Relaxed structures from a DFT study of these cases:
- an O vacancy with added F near the interface of amorphous HfO2 on amorphous Al2O3
- an O vacancy near the interface of amorphous HfO2 on amorphous Al2O3

They can include metastable forms and reference structures, such as a clean host or a free molecule. Learned potentials proposed many of the starting structures, and made any amorphous part.

A periodic cell (Al52Hf40O158), relaxed in r2SCAN:
250
Lattice="11 0 0 0 11 0 0 0 23.3476" pbc="T T T"
O 0.793 4.508 0.136
Hf 0.097 6.547 0.225
Hf 1.224 9.486 0.318
O 2.449 0.157 0.524
Hf 4.722 2.316 0.453
O 9.708 3.072 0.493
O 3.799 5.443 0.499
O 7.177 7.257 0.626
Hf 8.194 1.855 0.796
Hf 4.549 9.979 0.931
O 1.793 7.589 1.129
O 10.099 8.236 1.145
Hf 8.111 8.945 1.054
O 4.458 7.818 1.289
O 8.637 10.998 1.464
O 7.514 4.963 1.561
O 1.024 1.93 1.675
Hf 5.38 5.831 1.844
O 6.354 9.833 1.758
O 4.414 1.188 2.022
O 5.094 3.779 1.974
O 10.221 5.642 2.002
Hf 0.1 3.764 2.144
O 0.948 9.823 2.349
O 7.071 1.766 2.622
O 3.498 9.942 2.621
Hf 2.373 0.715 2.756
O 1.666 4.4 3.048
Hf 2.915 8.011 3.029
O 8.465 9.03 3.15
Hf 10.69 8.323 3.15
Hf 8.456 5.26 3.293
O 3.925 6.296 3.315
Hf 7.423 10.891 3.335
O 9.565 3.479 3.524
O 6.632 6.467 3.477
Hf 5.285 2.645 3.682
O 1.215 7.162 3.666
O 3.479 1.835 4.153
O 9.421 6.951 4.188
O 7.12 4.004 4.346
O 1.246 0.88 4.433
O 8.948 0.593 4.516
O 4.504 4.243 4.63
Hf 2.58 5.201 4.607
Hf 7.451 7.944 4.723
O 6.37 9.787 4.705
O 3.19 8.594 4.912
O 10.769 9.184 4.953
Hf 8.383 2.548 5.082
O 6.434 1.635 5.217
Hf 10.758 0.13 5.481
O 1.892 3.549 5.591
Hf 5.683 5.586 5.661
O 7.706 6.111 5.831
O 5.721 7.623 5.817
O 1.251 6.079 6.027
Hf 4.614 9.321 5.993
O 4.163 0.306 6.109
Hf 2.609 1.66 6.11
Hf 10.436 7.182 6.105
O 10.277 2.128 6.232
O 9.988 5.078 6.158
O 8.585 8.628 6.21
O 3.763 5.943 6.425
O 1.399 0.046 6.828
O 8.075 3.192 6.955
Hf 0.584 4.127 7.018
O 4.309 2.848 7.051
Hf 5.637 1.281 7.221
O 0.839 8.241 7.3
O 9.88 10.666 7.404
O 6.215 5.014 7.539
Hf 8.364 5.123 7.536
O 7.706 0.859 7.592
Hf 2.474 7 7.62
Hf 7.904 9.87 7.564
O 5.862 10.138 7.672
O 3.656 8.727 7.796
O 1.577 2.44 7.868
O 9.533 6.914 7.891
Hf 9.401 1.855 8.142
O 1.493 5.331 8.367
Hf 0.597 9.972 8.354
O 10.038 3.853 8.5
O 3.856 0.818 8.7
Hf 4.85 4.035 8.676
O 5.981 2.389 8.992
O 4.13 5.904 9.335
O 8.366 9.285 9.347
O 10.959 0.857 9.403
Hf 4.26 9.929 9.388
Hf 2.201 1.657 9.636
O 8.299 5.479 9.606
O 3.133 3.523 9.723
O 2.087 10.38 9.727
O 2.16 7.333 9.842
Hf 9.38 7.367 9.878
O 10.944 8.703 9.892
O 5.763 8.463 9.985
O 8.845 2.247 10.083
Hf 2.166 5.267 10.262
O 5.809 10.963 10.421
Hf 9.498 4.143 10.643
O 0.682 3.962 10.671
Hf 5.571 1.903 10.947
O 5.571 3.978 10.918
Hf 4.533 7.154 10.878
Hf 7.213 9.643 11.04
O 10.339 6.139 11.162
O 3.604 8.968 11.175
Hf 10.182 0.932 11.33
O 3.683 1.527 11.319
Hf 1.495 8.914 11.293
O 8.22 7.864 11.405
O 1.244 1.571 11.643
O 8.269 0.253 11.79
O 3.118 6.002 11.959
O 10.965 10.145 12.042
O 6.049 6.512 12.115
O 10.104 2.781 12.229
Al 0.806 3.316 12.33
O 8.123 4.569 12.342
Al 6.332 4.77 12.259
Al 2.685 1.276 12.801
O 6.482 1.96 12.759
O 1.085 7.549 12.795
Al 10.655 6.435 12.903
Al 7.452 7.39 12.947
O 6.799 9.135 12.972
O 0.54 4.902 13.229
O 2.119 10.444 13.161
Al 8.117 1.176 13.396
O 2.195 3.015 13.458
Al 2.654 6.687 13.572
O 4.185 0.642 13.72
O 9.871 0.687 13.699
O 9.054 6.864 13.735
Al 0.34 10.567 13.811
O 3.613 8.191 13.853
O 6.252 4.362 14.023
Al 8.025 4.224 14.144
Al 3.593 9.96 14.17
Al 5.627 1.45 14.259
O 8.593 2.621 14.434
O 4.232 5.821 14.373
O 7.016 0.361 14.595
Al 1.598 4.284 14.732
O 6.691 7.324 14.693
Al 6.832 9.581 14.694
O 0.943 1.121 14.871
Al 10.291 2.049 14.94
Al 4.867 7.414 14.913
O 1.818 6.112 15.052
O 10.91 9.562 15.206
Al 4.828 4.399 15.274
O 5.167 9.474 15.294
O 0.006 3.677 15.442
O 5.143 2.562 15.533
Al 8.36 7.192 15.609
O 8.284 9.1 15.592
O 8.448 5.086 15.702
O 3.006 10.469 15.772
O 2.971 4.038 15.993
Al 1.999 0.787 16.172
O 10.06 6.956 16.237
O 9.748 1.136 16.362
Al 9.316 10.345 16.378
Al 10.35 5.111 16.451
Al 0.109 8.357 16.5
O 4.269 7.223 16.597
Al 2.437 6.239 16.812
O 5.703 4.862 16.879
Al 4.368 10.155 16.96
Al 7.495 4.798 17.248
O 1.656 7.874 17.212
Al 5.51 2.276 17.263
O 7.24 2.859 17.345
O 0.894 5.383 17.316
O 7.414 6.968 17.307
O 2.503 1.689 17.515
Al 8.522 1.652 17.512
O 7.985 10.971 17.545
O 5.306 0.577 17.559
O 10.388 9.642 17.622
Al 2.606 3.542 17.727
Al 5.674 7.486 17.663
O 5.516 9.187 17.928
O 9.717 4.411 17.969
O 2.91 10.113 18.162
O 3.219 5.333 18.267
O 4.409 3.153 18.446
Al 4.945 4.979 18.548
Al 6.744 10.3 18.594
Al 2.122 8.657 18.706
O 1.259 3.508 18.941
Al 0.24 4.978 18.996
O 7.639 5.103 19.017
O 9.144 2.04 19.084
O 5.493 6.603 19.146
Al 2.744 0.511 19.24
Al 7.979 6.986 19.209
Al 10.719 10.366 19.216
O 0.897 0.651 19.428
O 7.574 8.882 19.4
Al 8.851 3.838 19.522
O 9.681 7.006 19.504
O 0.716 9.012 19.72
O 3.104 7.905 19.912
O 1.075 6.253 19.951
O 6.724 0.423 20.073
Al 1.028 2.291 20.181
O 2.785 1.952 20.264
O 5.368 4.463 20.296
Al 3.991 3.201 20.38
O 9.49 10.796 20.375
Al 8.282 1.284 20.496
O 10.308 4.183 20.52
Al 10.989 7.567 20.454
O 3.84 10.622 20.486
Al 2.701 6.256 20.668
O 7.856 3.048 20.814
Al 5.795 6.125 20.987
O 7.325 7.02 20.996
O 2.981 4.495 21.109
Al 7.288 8.766 21.139
Al 4.034 8.86 21.118
Al 5.317 0.317 21.251
O 5.105 2.249 21.393
Al 6.42 3.5 21.629
O 5.701 9.391 21.562
O 4.376 6.972 21.683
O 0.526 2.392 21.895
Al 9.572 10.654 22.125
O 0.101 8.09 22.172
O 8.501 1.036 22.289
Al 10.417 3.863 22.329
O 6.456 5.113 22.392
O 1.985 6.342 22.37
O 8.42 9.33 22.403
O 9.492 5.537 22.7
O 3.149 8.968 22.745
Al 2.538 4.568 22.875
O 0.108 10.955 22.885
O 5.183 0.426 23.03
O 2.859 2.801 23.224
Al 1.388 1.549 23.282
O 6.648 2.744 23.289
Al 7.829 5.74 23.313
Al 3.347 7.147 23.313
